Relaxed structures from a DFT study of C on Si's site next to interstitial Cr in Si (Fd-3m)

They can include metastable forms and reference structures, such as a clean host or a free molecule. Learned potentials proposed many of the starting structures, and made any amorphous part.

A periodic cell (CCrSi255, net moment 4 μB), relaxed in DD-r2SCAN (8.5% exact exchange):
257
Lattice="-10.8755 10.8755 10.8755 10.8755 -10.8755 10.8755 10.8755 10.8755 -10.8755" pbc="T T T"
Si 9.618 9.576 -9.561
Si 8.199 10.914 -8.151
Si 9.519 6.798 -6.8
Si 6.828 9.527 -6.803
Si 5.431 5.432 -5.426
Si 10.875 5.44 -5.44
Si 8.158 8.152 -5.44
Si 5.442 10.871 -5.439
Si 8.054 13.656 -5.336
Si 4.07 4.07 -4.06
Si 9.512 4.081 -4.075
Si 14.959 4.079 -4.079
Si 6.795 6.794 -4.076
Si 12.233 6.828 -4.109
Si 4.081 9.505 -4.077
Si 9.522 9.527 -4.109
Si 6.746 12.231 -4.027
Si 5.413 2.705 -2.695
Si 10.878 2.722 -2.721
Si 16.324 2.721 -2.715
Si 8.145 5.432 -2.712
Si 13.595 5.456 -2.74
Si 5.429 8.14 -2.711
Si 10.87 8.168 -2.732
Si 2.719 10.87 -2.719
Si 8.158 10.871 -2.724
Si 5.403 13.596 -2.684
Si 2.701 5.368 -2.648
Si 9.519 1.364 -1.359
Si 14.962 1.363 -1.358
Si 6.778 4.07 -1.351
Si 12.237 4.09 -1.372
Si 9.51 6.8 -1.368
Si 1.359 9.51 -1.36
Si 6.795 9.505 -1.362
Si 9.519 12.229 -1.363
Si 6.799 14.946 -1.351
Si 4.099 17.64 -1.38
Si 4.048 1.34 -1.33
Si 1.353 3.966 -1.255
Si 4.067 6.774 -1.348
Si 4.056 12.23 -1.337
Si 10.877 0.008 0.005
Si 16.324 0.007 0.007
Si 0.317 0.086 0.002
Si 8.153 2.717 -0.001
Si 13.596 2.724 -0.006
Si -0.005 5.423 0.01
Si 5.366 5.368 0.017
Si 10.873 5.442 -0.009
Si 2.714 8.148 0.004
Si 8.131 8.13 0.003
Si 5.438 10.87 0
Si 10.871 10.866 -0.001
Si 2.703 13.593 0.016
Si 8.162 13.587 0.001
Si -0.002 16.311 0.001
Si 5.446 16.301 0.006
Si 2.748 18.991 -0.03
Si 2.555 2.423 0.164
C 1.642 1.007 1.077
Si 1.371 17.667 1.347
Si 9.521 -1.355 1.364
Si 14.961 -1.358 1.36
Si 6.793 1.353 1.353
Si 12.239 1.362 1.362
Si 17.692 1.37 1.358
Si 3.973 3.966 1.365
Si 9.515 4.08 1.354
Si 14.958 4.079 1.353
Si 1.355 6.788 1.364
Si 6.756 6.756 1.357
Si 12.234 6.797 1.353
Si 4.078 9.51 1.359
Si 9.502 9.501 1.355
Si 1.349 12.23 1.37
Si 6.799 12.23 1.36
Si 4.077 14.949 1.364
Si 2.716 0.086 2.402
Cr 0.209 0.547 2.509
Si 10.879 -2.72 2.72
Si 16.327 -2.707 2.724
Si 8.156 0.003 2.717
Si 13.595 -0.009 2.723
Si 5.44 2.724 2.713
Si 10.875 2.72 2.715
Si 16.315 2.719 2.718
Si 2.708 5.423 2.724
Si 8.154 5.437 2.716
Si 13.594 5.436 2.711
Si 5.434 8.15 2.721
Si 0 8.157 2.718
Si 10.874 8.155 2.715
Si 2.726 10.874 2.723
Si 8.158 10.872 2.719
Si -0.008 13.593 2.727
Si 5.441 13.591 2.721
Si -2.717 16.315 2.719
Si 2.718 16.311 2.72
Si 0.01 19.029 2.709
Si -0.136 2.88 2.855
Si 1.404 -1.3 3.976
Si 4.011 1.359 3.974
Si 9.519 -4.078 4.079
Si 14.962 -4.076 4.085
Si 6.794 -1.357 4.072
Si 12.239 -1.375 4.092
Si 9.517 1.36 4.077
Si 14.957 1.353 4.076
Si 1.339 4.131 4.125
Si 6.799 4.079 4.074
Si 12.236 4.074 4.072
Si 17.644 4.103 4.082
Si -1.366 6.811 4.084
Si 4.074 6.79 4.074
Si 9.515 6.798 4.075
Si 14.942 6.804 4.071
Si 1.364 9.515 4.078
Si 6.799 9.512 4.079
Si -1.367 12.235 4.086
Si 4.091 12.231 4.089
Si -4.082 14.957 4.083
Si 1.36 14.951 4.081
Si -1.477 1.485 4.195
Si 5.436 -5.434 5.437
Si 10.879 -5.439 5.441
Si 2.726 -2.673 5.4
Si 8.154 -2.716 5.434
Si -0.006 0.039 5.395
Si 5.388 0.011 5.377
Si 10.875 -0.004 5.436
Si 2.711 2.72 5.405
Si 8.153 2.72 5.434
Si 13.593 2.711 5.432
Si 5.439 5.438 5.434
Si 10.874 5.431 5.428
Si 16.292 5.451 5.443
Si -2.721 8.167 5.439
Si 2.722 8.156 5.44
Si 8.16 8.159 5.44
Si 13.588 8.157 5.429
Si 0.006 10.877 5.435
Si -2.728 13.595 5.447
Si 2.724 13.594 5.439
Si 13.592 -2.745 5.463
Si -0.011 5.477 5.473
Si 5.461 10.876 5.457
Si 9.52 -6.796 6.796
Si 6.799 -4.077 6.795
Si 12.237 -4.12 6.838
Si 9.516 -1.363 6.795
Si 4.079 -1.343 6.784
Si 1.36 1.37 6.778
Si 6.767 1.358 6.761
Si 12.234 1.355 6.796
Si -1.364 4.103 6.826
Si 4.075 4.071 6.779
Si 9.515 4.078 6.796
Si 14.945 4.07 6.795
Si -4.075 6.797 6.794
Si 1.359 6.822 6.822
Si 6.799 6.798 6.796
Si 12.236 6.787 6.785
Si -1.352 9.522 6.795
Si 4.086 9.517 6.799
Si 9.522 9.519 6.8
Si -4.091 12.235 6.81
Si 1.364 12.236 6.798
Si 6.833 12.233 6.827
Si 5.435 -2.713 8.145
Si 2.712 0.007 8.146
Si 8.138 0.001 8.133
Si 5.434 2.721 8.146
Si 2.724 5.437 8.15
Si 13.589 5.425 8.149
Si 10.878 8.143 8.139
Si -5.43 8.153 8.149
Si -8.128 10.857 8.133
Si -2.709 10.879 8.149
Si 10.881 -8.152 8.155
Si 8.16 -5.437 8.155
Si 10.873 -2.726 8.16
Si 0 2.719 8.155
Si 10.873 2.715 8.153
Si 8.157 5.442 8.158
Si -2.725 5.451 8.178
Si 0.002 8.175 8.174
Si 5.449 8.162 8.159
Si 2.726 10.878 8.159
Si 8.218 10.887 8.207
Si 6.815 -6.804 9.519
Si 4.082 -4.077 9.508
Si 9.52 -4.086 9.52
Si 1.358 -1.358 9.508
Si 6.795 -1.358 9.508
Si 4.076 1.363 9.508
Si 9.505 1.356 9.503
Si 1.365 4.079 9.512
Si 6.798 4.079 9.51
Si 12.23 4.073 9.517
Si -1.352 6.804 9.527
Si 4.087 6.799 9.513
Si 9.524 6.802 9.515
Si -9.465 9.464 9.469
Si -4.055 9.507 9.5
Si 1.365 9.528 9.527
Si 6.81 9.533 9.516
Si 9.621 -9.516 9.583
Si -5.414 10.857 10.847
Si 8.189 -8.155 10.883
Si 5.444 -5.438 10.87
Si 2.719 -2.718 10.868
Si 8.154 -2.719 10.872
Si 5.435 0.002 10.868
Si 10.871 -0.001 10.868
Si 2.725 2.724 10.874
Si 8.155 2.718 10.87
Si 0.007 5.436 10.876
Si 5.459 5.457 10.874
Si -2.711 8.157 10.882
Si 2.726 8.157 10.875
Si 8.194 8.202 10.868
Si 6.773 -4.054 12.235
Si 9.517 -1.36 12.23
Si 4.067 -1.348 12.229
Si 1.357 1.362 12.231
Si 6.796 1.361 12.23
Si -1.353 4.074 12.233
Si 4.091 4.09 12.232
Si 9.513 4.076 12.235
Si -4.066 6.787 12.234
Si 1.366 6.797 12.236
Si 6.827 6.828 12.237
Si -6.751 9.464 12.183
Si 9.469 -6.745 12.255
Si 8.121 -5.398 13.605
Si 5.42 -2.701 13.592
Si 2.713 0.008 13.592
Si 8.159 0.002 13.588
Si 0.004 2.72 13.595
Si 5.44 2.722 13.592
Si -2.71 5.431 13.596
Si 2.727 5.442 13.596
Si -5.421 8.142 13.592
Si 1.354 -1.355 14.949
Si 6.799 -1.354 14.946
Si -6.797 6.802 14.946
Si -1.358 1.36 14.953
Si 4.078 1.364 14.951
Si -4.078 4.078 14.955
Si 1.365 4.08 14.955
Si 0.002 0.003 16.314
Si 5.445 0.004 16.303
Si -2.716 2.72 16.316
Si 2.719 2.717 16.317
Si 4.094 -1.369 17.649
Si 1.366 1.353 17.677

A periodic cell (CCrSi255, charge +1, net moment 5 μB), relaxed in r2SCAN:
257
Lattice="-10.8885 10.8885 10.8885 10.8885 -10.8885 10.8885 10.8885 10.8885 -10.8885" pbc="T T T"
Si 9.46 9.461 -9.452
Si 10.894 8.142 -8.141
Si 8.141 10.895 -8.142
Si 12.248 9.523 -6.793
Si 9.522 12.249 -6.793
Si 8.145 8.146 -5.439
Si 13.614 8.161 -5.439
Si 10.883 10.883 -5.437
Si 8.16 13.615 -5.439
Si 9.524 4.077 -4.079
Si 6.771 6.772 -4.083
Si 12.249 6.801 -4.081
Si 9.514 9.515 -4.082
Si 6.8 12.25 -4.081
Si 5.434 2.739 -2.734
Si 10.889 2.722 -2.718
Si 2.739 5.435 -2.734
Si 8.164 5.444 -2.722
Si 13.613 5.44 -2.722
Si 5.443 8.164 -2.722
Si 10.887 8.164 -2.722
Si 2.722 10.89 -2.718
Si 8.164 10.888 -2.722
Si 5.439 13.613 -2.722
Si 14.972 1.363 -1.362
Si 6.805 4.084 -1.361
Si 12.249 4.089 -1.354
Si 4.084 6.805 -1.361
Si 9.526 6.807 -1.359
Si 6.807 9.527 -1.359
Si 4.089 12.249 -1.354
Si 1.362 14.972 -1.362
Cr 1.361 1.361 -1.17
Si 10.887 -0.001 0.001
Si 8.165 2.724 -0.003
Si 13.611 2.723 0.001
Si 5.466 5.467 -0.003
Si 10.889 5.458 0.012
Si 2.723 8.166 -0.003
Si 8.176 8.176 0.004
Si -0.001 10.888 0.001
Si 5.458 10.89 0.012
Si 2.722 13.611 0.001
Si 2.815 2.816 0.084
Si 6.779 1.364 1.33
Si 17.719 1.358 1.33
Si 1.363 6.779 1.33
Si 1.358 17.72 1.33
Si 1.36 1.361 1.419
Si 12.249 1.361 1.361
Si 4.149 4.15 1.436
Si 9.527 4.087 1.362
Si 14.975 4.083 1.357
Si 6.82 6.82 1.368
Si 12.251 6.829 1.38
Si 4.086 9.528 1.362
Si 9.536 9.537 1.367
Si 1.36 12.25 1.361
Si 6.828 12.252 1.38
Si 4.083 14.976 1.357
Si 2.734 -0.012 2.737
Si 8.149 0.001 2.704
Si 13.611 -0.001 2.721
Si -0.013 2.734 2.737
Si 5.468 2.716 2.747
Si 10.887 2.724 2.721
Si 16.349 2.722 2.704
Si 13.611 5.446 2.719
Si 2.715 5.469 2.747
Si 8.176 5.453 2.726
Si 0 8.149 2.704
Si 5.452 8.176 2.726
Si 2.723 10.888 2.721
Si -0.002 13.611 2.721
Si 5.445 13.611 2.719
Si 2.721 16.35 2.704
Si 10.894 8.207 2.755
Si 8.206 10.895 2.755
Si 6.802 -1.361 4.078
Si 12.248 -1.363 4.082
Si 17.674 -1.371 4.097
Si 4.087 1.362 4.095
Si 9.518 1.361 4.072
Si 14.98 1.361 4.072
Si 1.361 4.088 4.095
Si 6.823 4.093 4.097
Si 12.25 4.085 4.082
Si -1.362 6.803 4.078
Si 4.092 6.824 4.097
Si 9.538 6.818 4.086
Si 1.36 9.518 4.072
Si 6.817 9.538 4.086
Si -1.364 12.249 4.082
Si 4.085 12.25 4.082
Si 1.36 14.981 4.072
Si -1.371 17.675 4.097
Si 8.168 -2.725 5.439
Si 13.607 -2.727 5.446
Si 5.449 -0.004 5.449
Si 10.884 0 5.437
Si 13.614 2.722 5.437
Si 10.891 5.449 5.446
Si -0.005 5.45 5.449
Si 5.464 5.465 5.449
Si -2.725 8.169 5.439
Si 8.214 8.215 5.441
Si 13.605 8.169 5.43
Si -0.001 10.885 5.437
Si 5.448 10.892 5.446
Si -2.727 13.607 5.446
Si 2.722 13.614 5.437
Si 8.168 13.606 5.43
Si 16.323 0 5.451
Si 2.727 2.727 5.452
Si 8.175 2.722 5.451
Si 2.721 8.176 5.451
Si 0 16.323 5.451
Si 6.834 -4.112 6.8
Si 12.248 -4.093 6.805
Si 4.095 -1.374 6.808
Si 9.529 -1.363 6.801
Si 14.965 -1.364 6.81
Si 1.36 1.361 6.809
Si 6.809 1.361 6.808
Si 12.249 1.361 6.802
Si -1.374 4.096 6.808
Si 4.095 4.096 6.807
Si 9.533 4.086 6.81
Si 14.969 4.085 6.801
Si -4.113 6.835 6.8
Si 1.36 6.81 6.808
Si 6.838 6.839 6.805
Si 12.25 6.815 6.805
Si -1.363 9.529 6.801
Si 4.085 9.534 6.81
Si 9.604 9.605 6.788
Si -4.093 12.249 6.805
Si 1.36 12.25 6.802
Si 6.814 12.251 6.805
Si 4.084 14.97 6.801
Si 8.209 -5.487 8.168
Si 5.465 -2.743 8.165
Si 10.891 -2.725 8.162
Si 2.728 -0.006 8.165
Si 8.17 -0.003 8.166
Si -0.007 2.728 8.165
Si 5.446 2.723 8.166
Si 10.888 2.721 8.171
Si 2.722 5.446 8.166
Si 8.166 5.446 8.166
Si 13.607 5.447 8.162
Si -2.744 5.465 8.165
Si -5.488 8.21 8.168
Si -0.003 8.171 8.166
Si 5.446 8.167 8.166
Si 10.871 8.176 8.155
Si -2.726 10.892 8.162
Si 2.72 10.888 8.171
Si 8.175 10.871 8.155
Si 5.447 13.607 8.162
Si 12.275 -6.862 9.458
Si 6.815 -6.816 9.52
Si 4.089 -4.091 9.525
Si 9.537 -4.094 9.52
Si 1.362 -1.363 9.525
Si 6.812 -1.368 9.525
Si 12.247 -1.362 9.527
Si -1.363 1.362 9.525
Si 4.084 1.36 9.525
Si 9.521 1.361 9.535
Si -4.091 4.09 9.525
Si 1.359 4.085 9.525
Si 6.803 4.084 9.53
Si -6.816 6.816 9.52
Si -1.368 6.813 9.525
Si 4.083 6.803 9.53
Si 9.526 6.805 9.527
Si -4.094 9.538 9.52
Si 1.361 9.521 9.535
Si 6.805 9.526 9.527
Si -1.362 12.248 9.527
Si -6.862 12.275 9.459
Si 8.216 -8.173 10.842
Si 10.895 -5.494 10.842
Si -8.174 8.217 10.842
Si -5.495 10.895 10.842
Si 5.453 -5.451 10.884
Si 2.725 -2.726 10.884
Si 8.173 -2.731 10.884
Si 0.003 0.003 10.885
Si 5.447 -0.004 10.884
Si -2.726 2.726 10.884
Si 2.718 2.719 10.885
Si 8.152 2.721 10.9
Si -0.004 5.448 10.884
Si 5.434 5.434 10.892
Si 10.886 5.445 10.885
Si -5.452 5.453 10.884
Si 8.143 8.144 10.886
Si -2.732 8.173 10.884
Si 2.72 8.152 10.9
Si 5.444 10.887 10.885
Si 10.794 10.795 10.973
Si 9.532 -6.81 12.236
Si 6.808 -4.087 12.244
Si 4.088 -1.366 12.239
Si 9.527 -1.365 12.246
Si 1.36 1.361 12.248
Si -1.367 4.088 12.239
Si 9.523 4.083 12.25
Si -4.087 6.809 12.244
Si -6.811 9.532 12.236
Si -1.366 9.527 12.246
Si 4.082 9.524 12.25
Si 6.781 1.359 12.269
Si 4.073 4.074 12.255
Si 1.358 6.782 12.269
Si 6.79 6.79 12.257
Si 8.169 -5.448 13.602
Si 5.446 -2.724 13.603
Si 2.728 -0.007 13.598
Si 8.164 -0.001 13.608
Si -0.007 2.729 13.598
Si 5.403 2.716 13.644
Si -2.725 5.447 13.603
Si 2.715 5.404 13.644
Si 8.157 5.434 13.615
Si -5.448 8.17 13.602
Si -0.001 8.165 13.608
Si 5.434 8.158 13.615
Si 6.807 -6.805 14.966
Si 4.085 -4.083 14.965
Si 6.805 -1.364 14.965
Si 1.371 -1.3 15.014
Si -1.301 1.372 15.014
Si 4.022 1.35 15.014
Si 1.35 4.022 15.014
Si -4.084 4.086 14.965
Si 6.792 4.072 14.974
Si -6.806 6.808 14.966
Si -1.364 6.805 14.965
Si 4.072 6.793 14.974
Si 5.441 -5.442 16.328
Si 5.441 0.005 16.318
Si -5.442 5.442 16.328
Si 0.004 5.442 16.318
Si 5.395 5.396 16.33
Si 0.185 0.185 16.464
Si 2.536 2.537 16.464
C 1.36 1.361 17.576
Si 4.034 -1.312 17.666
Si -1.313 4.034 17.666
Si 4.005 4.006 17.676
Si 2.527 0.195 18.745
Si 0.194 2.527 18.745
Si 1.335 -1.305 20.347
Si -1.305 1.335 20.347

A periodic cell (CCrSi255, net moment 4 μB), relaxed in r2SCAN:
257
Lattice="-10.8885 10.8885 10.8885 10.8885 -10.8885 10.8885 10.8885 10.8885 -10.8885" pbc="T T T"
Si 9.629 9.587 -9.571
Si 8.21 10.926 -8.162
Si 9.53 6.807 -6.808
Si 6.836 9.538 -6.812
Si 5.437 5.439 -5.432
Si 10.888 5.447 -5.446
Si 8.168 8.161 -5.446
Si 5.45 10.885 -5.446
Si 8.069 13.671 -5.347
Si 4.074 4.074 -4.064
Si 9.523 4.086 -4.08
Si 14.977 4.084 -4.084
Si 6.803 6.802 -4.081
Si 12.247 6.835 -4.113
Si 4.086 9.517 -4.082
Si 9.534 9.538 -4.114
Si 6.757 12.246 -4.035
Si 5.417 2.708 -2.696
Si 10.89 2.725 -2.725
Si 16.343 2.725 -2.719
Si 2.704 5.376 -2.652
Si 8.154 5.439 -2.715
Si 13.612 5.463 -2.743
Si 5.436 8.151 -2.714
Si 10.883 8.178 -2.735
Si 2.722 10.884 -2.723
Si 8.168 10.885 -2.728
Si 5.411 13.613 -2.689
Si 9.529 1.365 -1.361
Si 14.979 1.365 -1.359
Si 6.786 4.074 -1.353
Si 12.252 4.095 -1.374
Si 9.521 6.808 -1.369
Si 1.361 9.522 -1.362
Si 6.804 9.517 -1.364
Si 9.53 12.244 -1.365
Si 6.807 14.964 -1.353
Si 4.103 17.662 -1.381
Si 4.05 1.341 -1.328
Si 1.355 3.973 -1.257
Si 4.072 6.783 -1.35
Si 4.062 12.245 -1.34
Si 10.89 0.007 0.005
Si 16.343 0.007 0.007
Si 0.31 0.089 0.006
Si 8.162 2.72 0
Si 13.612 2.728 -0.006
Si -0.005 5.43 0.01
Si 5.374 5.376 0.017
Si 10.886 5.448 -0.008
Si 8.141 8.141 0.002
Si 2.718 8.158 0.004
Si 5.445 10.884 -0.001
Si 10.884 10.88 -0.001
Si 2.707 13.609 0.015
Si -0.002 16.33 0.001
Si 5.452 16.321 0.005
Si 2.75 19.015 -0.028
Si 2.554 2.429 0.168
C 1.635 1.015 1.087
Si 1.373 17.688 1.349
Si 9.532 -1.357 1.365
Si 14.979 -1.36 1.362
Si 6.8 1.355 1.355
Si 12.253 1.364 1.363
Si 17.713 1.372 1.36
Si 3.979 3.973 1.367
Si 9.526 4.085 1.356
Si 14.976 4.083 1.355
Si 1.357 6.796 1.365
Si 6.765 6.765 1.358
Si 12.249 6.806 1.355
Si 4.084 9.521 1.361
Si 9.514 9.513 1.357
Si 1.351 12.245 1.371
Si 6.807 12.245 1.361
Si 4.082 14.967 1.366
Si 2.716 0.089 2.412
Cr 0.209 0.532 2.513
Si 10.892 -2.723 2.723
Si 16.346 -2.711 2.727
Si 8.166 0.003 2.72
Si 13.612 -0.009 2.726
Si 5.446 2.727 2.717
Si 10.888 2.723 2.718
Si 16.335 2.722 2.721
Si 2.712 5.43 2.727
Si 8.164 5.444 2.719
Si 13.611 5.443 2.715
Si 0.001 8.167 2.721
Si 5.441 8.16 2.724
Si 10.887 8.165 2.718
Si 2.73 10.887 2.726
Si 8.168 10.885 2.722
Si -0.008 13.609 2.73
Si 5.447 13.607 2.724
Si -2.72 16.335 2.722
Si 2.721 16.33 2.724
Si 0.01 19.052 2.712
Si -0.127 2.869 2.849
Si 1.404 -1.301 3.982
Si 4.018 1.362 3.981
Si 9.53 -4.082 4.084
Si 14.98 -4.08 4.09
Si 6.802 -1.358 4.077
Si 12.254 -1.376 4.096
Si 9.528 1.362 4.082
Si 14.975 1.355 4.08
Si 1.342 4.131 4.125
Si 6.807 4.084 4.079
Si 12.251 4.08 4.077
Si 17.666 4.107 4.086
Si -1.367 6.818 4.089
Si 4.079 6.798 4.079
Si 9.527 6.806 4.08
Si 14.961 6.812 4.076
Si 1.366 9.526 4.082
Si 6.807 9.524 4.083
Si -1.369 12.249 4.091
Si 4.096 12.246 4.094
Si -4.087 14.974 4.088
Si 1.361 14.969 4.086
Si -1.473 1.482 4.195
Si 5.442 -5.44 5.443
Si 10.891 -5.444 5.447
Si 2.729 -2.676 5.407
Si 8.164 -2.719 5.441
Si -0.004 0.038 5.401
Si 5.395 0.011 5.384
Si 10.888 -0.004 5.443
Si 2.715 2.724 5.413
Si 8.163 2.724 5.441
Si 13.61 2.715 5.438
Si 5.446 5.445 5.441
Si 10.887 5.438 5.436
Si 16.313 5.457 5.449
Si -2.724 8.176 5.445
Si 2.725 8.166 5.446
Si 8.17 8.169 5.447
Si 13.604 8.167 5.436
Si 0.006 10.89 5.442
Si 2.727 13.61 5.445
Si 13.608 -2.747 5.469
Si -0.01 5.48 5.476
Si 5.467 10.889 5.463
Si -2.732 13.611 5.454
Si 9.531 -6.804 6.803
Si 6.807 -4.082 6.803
Si 12.252 -4.124 6.846
Si 9.527 -1.365 6.803
Si 4.083 -1.344 6.793
Si 1.362 1.372 6.786
Si 6.776 1.36 6.77
Si 12.249 1.357 6.803
Si -1.364 4.107 6.833
Si 4.081 4.077 6.788
Si 9.527 4.084 6.805
Si 14.964 4.076 6.803
Si -4.08 6.805 6.802
Si 1.361 6.828 6.827
Si 6.807 6.807 6.804
Si 12.25 6.796 6.794
Si -1.354 9.533 6.803
Si 4.09 9.529 6.807
Si 9.533 9.531 6.809
Si -4.098 12.25 6.82
Si 6.84 12.248 6.835
Si 1.365 12.25 6.806
Si 8.148 0.001 8.143
Si -8.14 10.871 8.145
Si 10.893 -8.161 8.164
Si 8.17 -5.443 8.164
Si 5.442 -2.717 8.155
Si 10.886 -2.728 8.169
Si 2.715 0.007 8.156
Si 0.001 2.722 8.164
Si 5.441 2.724 8.156
Si 10.886 2.719 8.163
Si 2.727 5.444 8.16
Si 8.167 5.449 8.168
Si 13.605 5.432 8.159
Si -2.727 5.457 8.186
Si -5.437 8.163 8.159
Si 0.002 8.183 8.182
Si 5.455 8.172 8.168
Si 10.89 8.154 8.151
Si -2.713 10.892 8.159
Si 2.729 10.891 8.169
Si 8.226 10.9 8.215
Si 6.822 -6.812 9.529
Si 4.087 -4.081 9.519
Si 9.531 -4.09 9.531
Si 1.36 -1.36 9.52
Si 6.804 -1.36 9.52
Si 4.081 1.365 9.52
Si 9.517 1.358 9.514
Si 1.367 4.083 9.523
Si 6.806 4.084 9.522
Si 12.245 4.078 9.528
Si -1.355 6.812 9.538
Si 4.091 6.807 9.524
Si 9.535 6.811 9.527
Si -9.479 9.479 9.486
Si -4.061 9.519 9.512
Si 1.366 9.538 9.537
Si 6.817 9.544 9.527
Si 9.629 -9.527 9.593
Si 8.198 -8.164 10.895
Si 5.451 -5.445 10.883
Si 2.722 -2.722 10.882
Si 8.164 -2.723 10.885
Si 5.442 0.002 10.882
Si 10.884 -0.001 10.881
Si -2.716 2.715 10.889
Si 2.728 2.728 10.887
Si 8.165 2.721 10.883
Si 0.007 5.443 10.888
Si 5.465 5.463 10.887
Si -2.714 8.167 10.894
Si 2.729 8.167 10.888
Si 8.203 8.212 10.881
Si -5.423 10.871 10.862
Si 6.783 -4.061 12.249
Si 4.073 -1.35 12.244
Si 9.528 -1.362 12.245
Si 1.359 1.364 12.246
Si 6.804 1.362 12.245
Si -1.355 4.08 12.248
Si 4.096 4.095 12.247
Si 9.525 4.081 12.249
Si -4.073 6.796 12.249
Si -6.764 9.479 12.2
Si 9.485 -6.758 12.269
Si 1.367 6.806 12.25
Si 6.835 6.835 12.252
Si 8.135 -5.408 13.621
Si 5.429 -2.705 13.609
Si 2.717 0.007 13.608
Si 8.169 0.001 13.605
Si 0.004 2.723 13.611
Si 5.446 2.725 13.609
Si -2.714 5.438 13.612
Si 2.73 5.448 13.612
Si -5.429 8.154 13.608
Si 1.356 -1.357 14.967
Si 6.807 -1.356 14.965
Si -1.36 1.362 14.971
Si 4.083 1.365 14.969
Si -4.083 4.084 14.972
Si 1.366 4.085 14.973
Si -6.806 6.811 14.964
Si 0.002 0.003 16.333
Si 5.451 0.004 16.323
Si -2.719 2.724 16.335
Si 2.722 2.72 16.337
Si 4.098 -1.37 17.671
Si 1.367 1.355 17.698
